Relaxed point defects in CdGe2O5 (Pbam)

Each is one defect in a periodic cell, named by the atoms that it adds and removes. Nearby atoms may have rearranged, and its site needn't be the most stable one. Unless it was free, the lattice is the bulk crystal's, which may come from another functional.

O in place of one Cd atom (Cd15Ge32O81, charge +1, atomic moments summing to 0.9 μB), loosely relaxed in r2SCAN:
128
Lattice="0 0 11.4309 -7.3475 -8.1834 5.7155 7.3475 -8.1834 5.7155" pbc="T T T"
O -1.128 -3.495 2.837
Ge 0.803 -1.201 2.843
O 3.671 -4.095 4.064
O -0.818 -5.796 4.202
O 0.789 -2.376 4.233
Ge -0.007 -4.097 4.285
Cd -2.638 -5.416 5.633
O -2.552 -7.691 5.719
O 4.813 -7.665 5.729
Cd 0.987 -6.876 5.707
Cd 4.651 -5.42 5.722
O 1.147 -4.579 5.691
O -1.161 -3.603 5.697
Cd -0.991 -1.303 5.708
Ge -3.686 -8.321 7.048
Ge 3.665 -8.187 7.126
O -4.675 -6.387 7.08
O -0.801 -5.806 7.15
Ge -0.005 -4.105 7.104
O -2.835 -9.929 7.167
O 4.503 -9.86 7.186
O 2.798 -6.527 7.195
O 0.789 -2.393 7.166
O -0.004 -8.243 7.373
O -3.615 -4.151 7.433
O 3.665 -4.105 7.366
O 7.248 -8.206 7.46
O -4.819 -8.756 8.513
O -2.638 -7.494 8.455
Ge -0.843 -7.022 8.523
O 1.123 -4.702 8.55
O -1.112 -11.596 8.57
Ge -2.868 -11.104 8.567
Ge 4.507 -11.04 8.574
Ge 0.829 -9.455 8.6
O 2.542 -8.845 8.594
O 4.755 -7.531 8.589
Ge 2.839 -5.317 8.566
O -1.126 -3.504 8.566
Ge 0.814 -1.201 8.555
Ge -4.523 -5.16 8.672
O 3.609 -12.18 9.758
O -0.074 -8.291 9.752
O 3.673 -4.104 9.75
O -0.919 -13.926 9.936
Ge -0.041 -12.331 9.942
O -2.852 -9.848 9.902
O 4.574 -9.821 9.95
O -4.487 -6.469 9.897
O -0.807 -5.823 9.916
O 0.834 -2.413 9.932
O 0.912 -10.726 9.989
Ge -3.674 -8.172 9.97
Ge 3.663 -8.179 10.028
O 2.795 -6.515 9.956
Ge 0.009 -4.102 10.006
O -0.995 -11.809 11.433
Cd -4.688 -10.952 11.423
Cd -1.028 -9.539 11.423
O -4.822 -8.67 11.372
O 2.514 -8.7 11.429
O -2.53 -7.673 11.374
O 4.798 -7.667 11.445
Cd 0.955 -6.896 11.409
Cd -2.637 -5.407 11.438
Cd 4.62 -5.407 11.435
O 1.157 -4.602 11.41
O -1.136 -3.593 11.413
Cd -0.888 -1.215 11.414
Cd 2.764 -10.94 11.458
O 1.302 -13.061 11.661
O 1.483 -14.447 12.002
Ge -3.67 -8.179 12.8
Ge 3.651 -8.177 12.844
Ge 0.012 -4.095 12.818
Ge -0.042 -12.308 12.936
O 0.949 -10.722 12.931
O -2.888 -9.889 12.85
O 4.492 -9.881 12.897
O -4.494 -6.501 12.868
O 2.772 -6.528 12.917
O -0.76 -5.823 12.877
O 0.839 -2.403 12.891
O -0.983 -13.881 12.989
O -0.012 -8.297 13.071
O -3.626 -4.119 13.093
O 3.667 -4.129 13.101
O -4.814 -8.78 14.25
O -2.524 -7.615 14.232
Ge -0.876 -15.115 14.304
O -1.122 -11.553 14.305
Ge -2.882 -11.064 14.27
Ge 4.535 -11.027 14.319
Ge 0.846 -9.446 14.28
O 2.566 -8.851 14.298
O 4.771 -7.533 14.27
Ge -0.809 -7.026 14.26
Ge -4.469 -5.294 14.269
Ge 2.835 -5.322 14.295
O 1.131 -4.683 14.286
O 1.065 -12.966 14.36
O 7.299 -8.205 15.401
O 0.031 -16.29 15.491
O 3.641 -12.164 15.544
O 0.027 -8.203 15.46
O -2.872 -9.856 15.642
O -4.308 -6.436 15.642
O -0.911 -13.913 15.699
O 0.849 -10.619 15.687
O 4.6 -9.814 15.671
Ge -3.717 -8.173 15.707
Ge 3.688 -8.184 15.745
O 2.826 -6.516 15.675
Ge -0.042 -12.261 15.785
Cd -4.676 -10.979 17.106
Cd -0.994 -9.481 17.104
O -4.833 -8.716 17.113
O 2.529 -8.701 17.14
Cd 1.009 -15.049 17.158
O 1.127 -12.805 17.154
O -1.16 -11.729 17.174
Cd 2.689 -10.942 17.207
Ge -0.01 -12.288 18.548
O -0.889 -13.926 18.63
O 0.885 -10.656 18.663
O 0.005 -16.323 18.771
Ge -0.845 -15.142 20.005
O 1.107 -12.998 20.008

O in place of one Ge atom (Cd16Ge31O81, charge -2), loosely relaxed in r2SCAN:
128
Lattice="0 0 11.4309 -7.3475 -8.1834 5.7155 7.3475 -8.1834 5.7155" pbc="T T T"
O 0.003 -0.03 1.668
O -1.104 -3.418 2.854
Ge 0.834 -1.233 2.857
O 3.66 -4.14 4.048
O 0.012 -0.017 4.045
O -0.91 -5.724 4.236
O 0.861 -2.436 4.238
Ge -0.01 -4.091 4.312
O -2.535 -7.666 5.736
O 4.816 -7.638 5.724
Cd 0.991 -6.877 5.727
Cd 4.675 -5.394 5.729
O 1.144 -4.611 5.717
O -1.119 -3.56 5.717
Cd -1.016 -1.307 5.733
Cd -2.72 -5.356 5.82
Ge -3.63 -8.282 7.134
Ge 3.683 -8.186 7.118
Ge -0.004 -4.085 7.129
O -2.834 -9.957 7.152
O 4.533 -9.847 7.193
O 2.822 -6.516 7.196
O -0.805 -5.799 7.182
O 0.867 -2.412 7.198
O 0.01 -8.216 7.374
O -4.586 -6.664 7.398
O 3.639 -4.09 7.378
O -1.106 -11.65 8.569
Ge -2.845 -11.134 8.572
Ge 4.501 -11.056 8.569
Ge 0.839 -9.417 8.572
O -4.746 -8.976 8.579
O 2.561 -8.828 8.57
O -2.475 -7.737 8.569
O 4.792 -7.544 8.569
Ge -0.813 -6.994 8.567
O -4.173 -5.926 8.556
Ge 2.837 -5.306 8.57
O 1.119 -4.725 8.573
O -1.097 -3.474 8.566
Ge 0.817 -1.199 8.571
O 3.678 -12.253 9.76
O 0.016 -8.204 9.762
O -4.536 -6.641 9.795
O 3.629 -4.078 9.767
O 4.54 -9.841 9.944
O 2.827 -6.512 9.945
O -0.833 -13.944 9.952
Ge 0.015 -12.283 10.042
O 0.854 -10.613 9.956
O -2.815 -9.952 9.987
Ge -3.62 -8.281 10.016
Ge 3.681 -8.184 10.021
O -0.818 -5.795 9.951
Ge -0.013 -4.085 10.012
O 0.849 -2.404 9.951
Cd -2.736 -5.361 11.305
O 1.147 -12.795 11.44
O -1.14 -11.782 11.443
Cd -4.674 -10.965 11.426
O -4.826 -8.663 11.411
O 2.538 -8.704 11.42
O -2.523 -7.676 11.42
O 4.809 -7.636 11.419
Cd 0.982 -6.875 11.415
Cd 4.676 -5.394 11.411
O 1.14 -4.61 11.421
O -1.124 -3.564 11.427
Cd -1.011 -1.31 11.406
Cd 0.954 -15.029 11.466
Cd 2.678 -10.963 11.497
Cd -0.964 -9.519 11.471
Ge -3.686 -8.156 12.832
Ge 3.684 -8.186 12.839
Ge -0.011 -4.093 12.83
O -0.872 -13.981 12.888
Ge 0.02 -12.283 12.889
O 3.762 -12.131 12.945
O 0.737 -10.518 12.882
O -2.893 -9.847 12.901
O -4.51 -6.485 12.89
O 2.769 -6.545 12.902
O -0.901 -5.731 12.899
O 0.871 -2.443 12.91
O 4.616 -9.751 12.966
O -0.011 -8.119 13.1
O 3.672 -4.156 13.097
O -3.66 -4.083 13.095
Ge -0.817 -15.151 14.286
O 1.004 -12.824 14.289
O -1.213 -11.618 14.288
Ge 4.446 -11.137 14.283
Ge -2.897 -11.048 14.29
Ge 0.805 -9.357 14.29
O -4.814 -8.767 14.29
O 2.551 -8.841 14.29
O -2.564 -7.548 14.289
O 4.759 -7.392 14.281
Ge -0.847 -6.922 14.286
Ge 2.829 -5.355 14.287
Ge -4.482 -5.274 14.286
O 1.099 -4.763 14.288
O -0.008 -8.11 15.479
O 3.754 -12.109 15.624
O 4.647 -9.737 15.585
O -0.883 -13.975 15.679
Ge 0.015 -12.283 15.686
O 0.729 -10.515 15.697
O -2.892 -9.841 15.681
Ge -3.69 -8.15 15.747
Ge 3.696 -8.187 15.731
O -4.506 -6.478 15.687
O 2.787 -6.539 15.675
Cd 0.967 -15.029 17.106
O 1.145 -12.794 17.132
O -1.14 -11.781 17.135
Cd -4.678 -10.964 17.149
Cd 2.672 -10.963 17.082
Cd -0.971 -9.516 17.103
O 2.546 -8.707 17.145
O -4.834 -8.656 17.167
Ge 0.017 -12.284 18.533
O -0.82 -13.95 18.613
O 0.864 -10.619 18.624
O 0 -16.359 18.808
Ge -0.827 -15.142 19.999
O 1.127 -12.919 20.004
O 0.011 -16.342 21.192

O in place of one Ge atom (Cd16Ge31O81, charge -4), loosely relaxed in r2SCAN:
128
Lattice="0 0 11.4309 -7.3475 -8.1834 5.7155 7.3475 -8.1834 5.7155" pbc="T T T"
O -0.023 -0.138 1.696
O -1.092 -3.453 2.817
Ge 0.807 -1.196 2.905
O -3.612 -4.075 3.979
O 3.608 -4.092 4.041
O -0.955 -5.726 4.195
Ge -0.032 -4.102 4.308
O 0.835 -2.428 4.26
O -2.56 -7.727 5.704
O 4.844 -7.634 5.703
Cd 1.044 -6.867 5.744
Cd -2.756 -5.422 5.72
O 1.114 -4.606 5.712
O -1.162 -3.566 5.716
Cd -1.029 -1.293 5.717
Ge -3.748 -8.178 7.115
Ge 3.748 -8.144 7.141
O -4.426 -6.465 7.148
Ge -0.026 -4.084 7.123
O -3.051 -9.934 7.173
O 4.561 -9.841 7.167
O 2.786 -6.533 7.219
O -0.843 -5.771 7.168
O 0.846 -2.422 7.203
O 0.001 -8.189 7.336
O -3.608 -4.158 7.413
O 3.687 -4.15 7.406
O -1.125 -11.591 8.461
Ge 4.523 -11.039 8.532
Ge 0.833 -9.381 8.54
O -2.461 -7.735 8.489
Ge -0.826 -6.974 8.542
Ge -2.86 -11.122 8.574
O 2.573 -8.839 8.55
O -4.847 -8.675 8.619
O 4.808 -7.549 8.587
Ge -4.686 -5.287 8.573
Ge 2.845 -5.321 8.583
O 1.102 -4.731 8.564
O -1.144 -3.455 8.576
Ge 0.781 -1.177 8.559
O 0.025 -8.131 9.73
O -0.859 -13.917 9.829
O 7.241 -8.199 9.822
O 3.556 -4.06 9.778
O 0.833 -10.537 9.916
O -2.926 -9.888 9.934
O 4.522 -9.87 9.945
O -3.985 -6.372 9.941
O -0.872 -5.748 9.924
O 0.809 -2.397 9.949
Ge -3.584 -8.16 10.006
Ge 3.691 -8.188 9.993
O 2.807 -6.522 9.965
Ge -0.004 -4.089 10.013
Ge 0.023 -12.252 10.055
O 1.366 -12.799 11.072
O -1.261 -11.7 11.153
Cd -4.64 -10.952 11.421
Cd 2.646 -11.047 11.411
O 2.513 -8.743 11.416
O -4.829 -8.586 11.37
O 4.767 -7.67 11.446
Cd 0.951 -6.933 11.424
Cd -2.665 -5.374 11.417
Cd 4.633 -5.395 11.405
O 1.151 -4.625 11.404
Cd -0.939 -1.269 11.423
Cd -2.467 -13.507 11.528
Cd -1.04 -9.653 11.517
O -2.437 -7.776 11.474
O -1.117 -3.588 11.457
Cd 0.912 -14.864 11.557
O -0.804 -14.11 12.784
Ge -3.696 -8.165 12.816
Ge 3.623 -8.203 12.838
Ge 0.059 -4.106 12.839
O -3.077 -9.909 12.893
O 4.473 -9.87 12.905
O 2.7 -6.575 12.932
O -4.437 -6.453 12.865
O -0.751 -5.853 12.876
O 7.331 -8.183 13.042
O 0.966 -2.488 12.976
O -0.023 -8.401 13.119
O 3.698 -4.216 13.097
O 1.268 -10.844 13.286
O 1.129 -12.172 13.953
O 4.771 -7.497 14.237
Ge -0.654 -15.019 14.273
Ge -2.907 -11.06 14.316
Ge 4.441 -11.067 14.298
O -4.881 -8.698 14.258
O -2.532 -7.643 14.272
Ge -0.841 -6.999 14.291
Ge 2.843 -5.348 14.304
Ge -4.526 -5.246 14.261
O 1.101 -4.78 14.319
O -1.168 -11.196 14.36
Ge 0.839 -9.414 14.413
O 2.571 -8.808 14.351
O 1.071 -14.25 14.779
O -1.208 -13.715 15.476
Ge -0.142 -12.183 15.544
O 3.463 -12.093 15.481
O 0.062 -8.052 15.496
O 4.639 -9.799 15.63
O -4.439 -6.46 15.622
O -3.056 -9.847 15.704
Ge -3.765 -8.156 15.737
Ge 3.728 -8.166 15.747
O 2.842 -6.517 15.689
O 0.735 -10.467 15.851
Cd 1.063 -14.978 17.004
O 1.032 -12.744 17
O -1.223 -11.708 17.123
Cd -1.08 -9.495 17.127
O -4.934 -8.596 17.143
Cd -4.671 -10.928 17.161
Cd 2.614 -10.932 17.173
O 2.591 -8.685 17.16
O -0.837 -13.964 18.513
Ge -0.047 -12.251 18.46
O 0.846 -10.584 18.595
O 3.687 -12.237 18.761
Ge -0.827 -15.126 19.932
O 1.109 -12.891 19.852
O -0.024 -16.334 21.156

O in place of one Ge atom (Cd16Ge31O81, charge -1, atomic moments summing to 0.9 μB), loosely relaxed in r2SCAN:
128
Lattice="0 0 11.4309 -7.3475 -8.1834 5.7155 7.3475 -8.1834 5.7155" pbc="T T T"
O 0.008 -0.024 1.669
O -1.111 -3.422 2.854
Ge 0.837 -1.229 2.857
O 3.658 -4.137 4.046
O -0.908 -5.73 4.236
O 0.851 -2.434 4.24
Ge -0.015 -4.092 4.31
O -2.533 -7.67 5.738
O 4.815 -7.647 5.717
Cd 0.986 -6.876 5.726
Cd 4.672 -5.393 5.729
O 1.138 -4.614 5.713
O -1.135 -3.567 5.724
Cd -0.988 -1.302 5.707
Cd -2.711 -5.379 5.794
Ge -3.625 -8.283 7.137
Ge 3.684 -8.183 7.12
Ge 0.004 -4.089 7.125
O -2.827 -9.955 7.155
O 4.526 -9.851 7.186
O 2.822 -6.518 7.195
O -0.829 -5.784 7.188
O 0.867 -2.417 7.198
O 0.009 -8.202 7.373
O -4.573 -6.64 7.394
O 3.638 -4.09 7.378
O -0.003 -0.002 7.376
O -1.109 -11.664 8.566
Ge -2.843 -11.135 8.57
Ge 4.5 -11.051 8.569
Ge 0.833 -9.404 8.571
O -4.745 -8.959 8.579
O 2.562 -8.831 8.57
O -2.479 -7.73 8.571
O 4.799 -7.55 8.569
Ge -0.818 -6.988 8.569
O -4.179 -5.93 8.573
Ge 2.839 -5.307 8.571
O 1.114 -4.737 8.573
O -1.09 -3.46 8.569
Ge 0.82 -1.205 8.573
O 3.673 -12.252 9.763
O -7.33 -8.193 9.757
O 0.016 -8.191 9.765
O -4.521 -6.631 9.8
O 3.628 -4.08 9.767
O 0.838 -10.607 9.95
O 4.535 -9.846 9.95
O 2.829 -6.514 9.948
O -0.841 -5.78 9.947
O -0.829 -13.954 9.952
Ge 0.007 -12.285 10.038
O -2.809 -9.954 9.985
Ge -3.613 -8.29 10.016
Ge 3.686 -8.182 10.019
Ge -0.002 -4.09 10.017
O 0.853 -2.411 9.953
Cd -2.72 -5.381 11.339
O 1.15 -12.789 11.437
O -1.138 -11.784 11.443
Cd -4.672 -10.966 11.427
O -4.824 -8.661 11.407
O 2.542 -8.709 11.424
O -2.521 -7.681 11.419
O 4.812 -7.644 11.425
Cd 0.982 -6.875 11.416
Cd 4.676 -5.392 11.408
O 1.135 -4.614 11.427
O -1.14 -3.57 11.421
Cd -0.987 -1.306 11.432
Cd 0.947 -15.029 11.46
Cd 2.637 -10.957 11.454
Cd -0.963 -9.521 11.472
Ge -3.686 -8.16 12.834
Ge 3.675 -8.172 12.834
Ge -0.015 -4.095 12.832
O -0.879 -13.981 12.881
Ge 0.013 -12.288 12.89
O 0.756 -10.53 12.882
O -2.894 -9.849 12.9
O 4.62 -9.764 12.945
O -4.506 -6.483 12.887
O 2.769 -6.54 12.906
O -0.901 -5.736 12.902
O 0.862 -2.441 12.91
O 3.767 -12.093 12.988
O -0.005 -8.127 13.1
O 3.67 -4.152 13.095
Ge -0.81 -15.142 14.284
O 1.008 -12.839 14.282
O -1.207 -11.612 14.287
Ge 4.512 -11.055 14.281
Ge -2.896 -11.049 14.291
Ge 0.811 -9.364 14.288
O 2.566 -8.856 14.287
O -4.816 -8.763 14.292
O -2.565 -7.549 14.291
O 4.764 -7.437 14.283
Ge -0.846 -6.932 14.287
Ge -4.49 -5.28 14.287
Ge 2.823 -5.344 14.286
O 1.093 -4.758 14.289
O -0.001 -8.12 15.477
O 3.745 -12.08 15.569
O 4.634 -9.761 15.617
O -0.884 -13.974 15.683
Ge 0.015 -12.287 15.679
O 0.752 -10.527 15.693
O -2.892 -9.843 15.683
Ge -3.689 -8.154 15.749
Ge 3.682 -8.174 15.736
O -4.504 -6.476 15.692
O 2.783 -6.536 15.67
Cd 0.96 -15.031 17.112
O 1.154 -12.789 17.13
O -1.135 -11.783 17.13
Cd 2.637 -10.956 17.121
Cd -0.97 -9.52 17.102
O 2.545 -8.709 17.143
Cd -4.675 -10.963 17.15
O -4.833 -8.65 17.174
Ge 0.013 -12.286 18.531
O -0.816 -13.96 18.611
O 0.848 -10.612 18.626
O 3.681 -12.264 18.807
Ge -0.825 -15.152 19.999
O 1.125 -12.914 20.003
O 0.002 -16.358 21.195

O in place of one Ge atom (Cd16Ge31O81, charge -3, atomic moments summing to 0.8 μB), loosely relaxed in r2SCAN:
128
Lattice="0 0 11.4309 -7.3475 -8.1834 5.7155 7.3475 -8.1834 5.7155" pbc="T T T"
O -0.011 -0.057 1.687
O -1.106 -3.471 2.822
Ge 0.806 -1.179 2.896
O -3.645 -4.06 3.986
O 3.613 -4.075 4.041
O -0.941 -5.727 4.197
O 0.829 -2.42 4.246
Ge -0.031 -4.097 4.307
O -2.557 -7.722 5.696
O 4.866 -7.633 5.713
Cd 1.047 -6.862 5.744
Cd -2.74 -5.421 5.715
Cd 4.754 -5.33 5.729
O 1.119 -4.598 5.71
O -1.164 -3.574 5.716
Cd -1.026 -1.304 5.732
Ge -3.736 -8.177 7.11
Ge 3.757 -8.149 7.146
O -4.429 -6.47 7.138
Ge -0.028 -4.089 7.123
O -3.024 -9.926 7.165
O 4.574 -9.84 7.177
O 2.805 -6.531 7.215
O -0.832 -5.779 7.168
O 0.826 -2.415 7.201
O 0.019 -8.192 7.343
O -3.617 -4.161 7.406
O 3.683 -4.142 7.397
O -1.123 -11.613 8.497
Ge 4.519 -11.04 8.541
Ge 0.839 -9.387 8.55
O -2.46 -7.725 8.487
Ge -0.816 -6.981 8.544
Ge -2.858 -11.107 8.562
O 2.582 -8.846 8.555
O -4.831 -8.706 8.613
O 4.821 -7.543 8.592
Ge -4.687 -5.299 8.563
Ge 2.845 -5.316 8.58
O 1.105 -4.725 8.561
O -1.152 -3.474 8.578
Ge 0.785 -1.173 8.559
O 0.024 -8.15 9.736
O -0.866 -13.926 9.849
O 7.232 -8.211 9.821
O 3.557 -4.059 9.775
O 0.821 -10.554 9.929
O -2.873 -9.89 9.937
O 4.532 -9.866 9.949
O -4.01 -6.378 9.941
O -0.852 -5.763 9.93
O 0.8 -2.395 9.945
Ge 0.029 -12.27 10.025
Ge -3.571 -8.166 10.003
Ge 3.697 -8.188 10.003
O 2.81 -6.524 9.958
Ge -0.004 -4.092 10.012
O 1.34 -12.808 11.099
O -1.204 -11.758 11.246
Cd 2.648 -11.045 11.424
Cd -4.67 -10.934 11.426
O 2.514 -8.743 11.422
O -4.819 -8.594 11.361
Cd 0.954 -6.926 11.423
Cd -2.663 -5.381 11.407
Cd 4.618 -5.392 11.404
O 1.153 -4.609 11.412
O -1.129 -3.603 11.45
Cd -0.93 -1.287 11.426
Cd 0.935 -14.889 11.524
Cd -1.029 -9.652 11.515
O -2.433 -7.769 11.469
O 4.775 -7.667 11.45
O -0.873 -14.087 12.775
Ge -3.69 -8.165 12.811
Ge 3.631 -8.201 12.839
Ge 0.043 -4.104 12.838
O -3.059 -9.906 12.885
O 4.469 -9.873 12.91
O 2.714 -6.568 12.934
O -4.445 -6.454 12.857
O -0.742 -5.856 12.874
O 0.901 -2.444 12.952
O -0.02 -8.404 13.12
O 3.687 -4.192 13.099
O 1.249 -10.863 13.299
O 1.098 -12.189 13.942
O 4.778 -7.511 14.244
Ge -0.646 -15.023 14.312
Ge -2.918 -11.054 14.312
Ge 4.44 -11.075 14.298
O -4.875 -8.702 14.252
O -2.532 -7.635 14.269
Ge -0.84 -6.995 14.29
Ge 2.839 -5.338 14.3
Ge -4.519 -5.246 14.25
O 1.108 -4.752 14.312
O -1.178 -11.197 14.367
Ge 0.845 -9.404 14.415
O 2.574 -8.801 14.355
O 1.067 -14.296 14.726
O -1.194 -13.699 15.47
O 3.448 -12.105 15.469
O 0.069 -8.048 15.492
Ge -0.161 -12.143 15.566
O 4.634 -9.812 15.638
O -4.443 -6.455 15.616
O -3.057 -9.847 15.702
Ge -3.762 -8.155 15.731
O 2.871 -6.503 15.694
Ge 3.738 -8.175 15.751
O 0.736 -10.46 15.853
Cd 1.077 -14.982 16.998
O 1.019 -12.75 16.992
O -1.229 -11.696 17.136
Cd -1.072 -9.474 17.129
O -4.928 -8.601 17.141
Cd -4.684 -10.921 17.158
Cd 2.621 -10.935 17.173
O 2.605 -8.683 17.162
O -0.856 -13.954 18.525
Ge -0.05 -12.257 18.461
O 0.846 -10.598 18.608
O -0.008 -16.353 18.761
O 3.692 -12.242 18.76
Ge -0.828 -15.128 19.934
O 1.101 -12.905 19.866
O -0.015 -16.327 21.161

O in place of one Ge atom (Cd16Ge31O81, charge +1, atomic moments summing to 0.8 μB), loosely relaxed in r2SCAN:
128
Lattice="0 0 11.4309 -7.3475 -8.1834 5.7155 7.3475 -8.1834 5.7155" pbc="T T T"
Ge 0.844 -1.153 2.848
O -1.109 -3.474 2.85
O 3.666 -4.105 4.062
O -0.754 -5.773 4.208
O 0.867 -2.371 4.221
Ge 0.051 -4.062 4.289
Cd -2.553 -5.435 5.544
O -2.503 -7.688 5.729
O 4.814 -7.689 5.713
Cd 0.99 -6.867 5.719
Cd 4.631 -5.405 5.728
O 1.181 -4.579 5.701
O -1.111 -3.571 5.695
Cd -0.978 -1.308 5.687
O -4.417 -6.294 7.044
Ge -3.593 -8.236 7.144
Ge 3.678 -8.191 7.136
Ge 0.034 -4.089 7.108
O -2.84 -9.899 7.206
O 4.514 -9.869 7.187
O 2.83 -6.521 7.201
O -0.806 -5.765 7.165
O 0.849 -2.406 7.189
O -3.536 -4.256 7.317
O -0.019 -8.19 7.378
O 3.654 -4.097 7.392
O -4.238 -5.328 7.975
O -1.135 -11.657 8.593
Ge -2.858 -11.108 8.586
Ge 4.51 -11.067 8.567
Ge 0.803 -9.39 8.587
O 2.542 -8.842 8.576
O -4.797 -8.646 8.566
O 4.794 -7.585 8.581
O -2.57 -7.521 8.568
Ge -0.818 -6.956 8.558
Ge 2.853 -5.311 8.582
O 1.125 -4.727 8.572
O -1.099 -3.457 8.557
Ge 0.821 -1.204 8.57
O 3.665 -12.269 9.758
O -0.025 -8.176 9.766
O 3.644 -4.091 9.778
O -2.859 -9.873 9.946
O -0.843 -5.752 9.936
O -0.868 -13.966 9.958
Ge -0.022 -12.287 10.041
O 0.81 -10.603 9.963
O 4.516 -9.875 9.955
Ge 3.67 -8.204 10.025
O 2.843 -6.521 9.962
Ge 0.028 -4.09 10.023
O 0.848 -2.407 9.955
Ge -3.623 -8.193 10.052
O -4.385 -6.467 10.162
Cd 0.916 -15.038 11.393
O 1.122 -12.811 11.441
Cd 2.635 -10.979 11.394
Cd -4.643 -10.943 11.448
O -4.817 -8.659 11.43
O 2.501 -8.705 11.424
Cd 0.976 -6.874 11.428
Cd -2.653 -5.382 11.413
Cd 4.621 -5.431 11.431
O 1.168 -4.592 11.431
O -1.124 -3.588 11.433
O -1.148 -11.759 11.452
Cd -0.985 -9.523 11.451
O -2.484 -7.702 11.466
O 4.806 -7.732 11.462
Cd -0.96 -1.314 11.475
Ge 3.63 -8.218 12.84
Ge 0.023 -4.089 12.837
O -0.956 -13.94 12.9
Ge -0.019 -12.3 12.883
O 0.911 -10.661 12.948
O 4.395 -9.986 12.869
O -2.891 -9.865 12.919
Ge -3.667 -8.176 12.859
O -4.503 -6.504 12.899
O 2.821 -6.531 12.92
O -0.781 -5.795 12.894
O 0.841 -2.377 12.905
O 0.018 -16.311 13.093
O 0.004 -8.245 13.096
O 7.328 -8.188 13.092
O -3.669 -4.098 13.092
O 3.671 -4.111 13.097
Ge -0.842 -15.116 14.291
O 0.937 -13.031 14.309
O -1.156 -11.56 14.299
Ge -2.887 -11.065 14.307
Ge 4.552 -11.049 14.301
Ge 0.829 -9.44 14.306
O -4.815 -8.776 14.305
O 2.56 -8.846 14.317
O 4.785 -7.64 14.282
O -2.541 -7.547 14.308
Ge -0.796 -7.006 14.272
Ge -4.516 -5.293 14.278
Ge 2.852 -5.312 14.286
O 1.15 -4.68 14.278
O 0.011 -16.326 15.475
O 0.015 -8.195 15.481
O 7.326 -8.195 15.476
O 3.685 -11.974 15.595
O -0.958 -13.945 15.687
Ge -0.024 -12.299 15.73
O 0.816 -10.612 15.703
O -2.91 -9.857 15.703
O 4.599 -9.843 15.676
O -4.502 -6.493 15.669
O 2.835 -6.508 15.669
Ge -3.688 -8.168 15.75
Ge 3.655 -8.178 15.754
Cd 0.961 -15.049 17.146
Cd -4.661 -10.939 17.148
Cd -0.97 -9.526 17.119
O 1.101 -12.817 17.173
O -1.173 -11.773 17.15
Cd 2.572 -10.954 17.246
O 2.528 -8.703 17.153
O -4.822 -8.593 17.219
O -0.901 -13.961 18.64
Ge -0.049 -12.297 18.56
O 0.79 -10.611 18.65
Ge -0.853 -15.17 20.003
O 1.097 -12.928 20.01
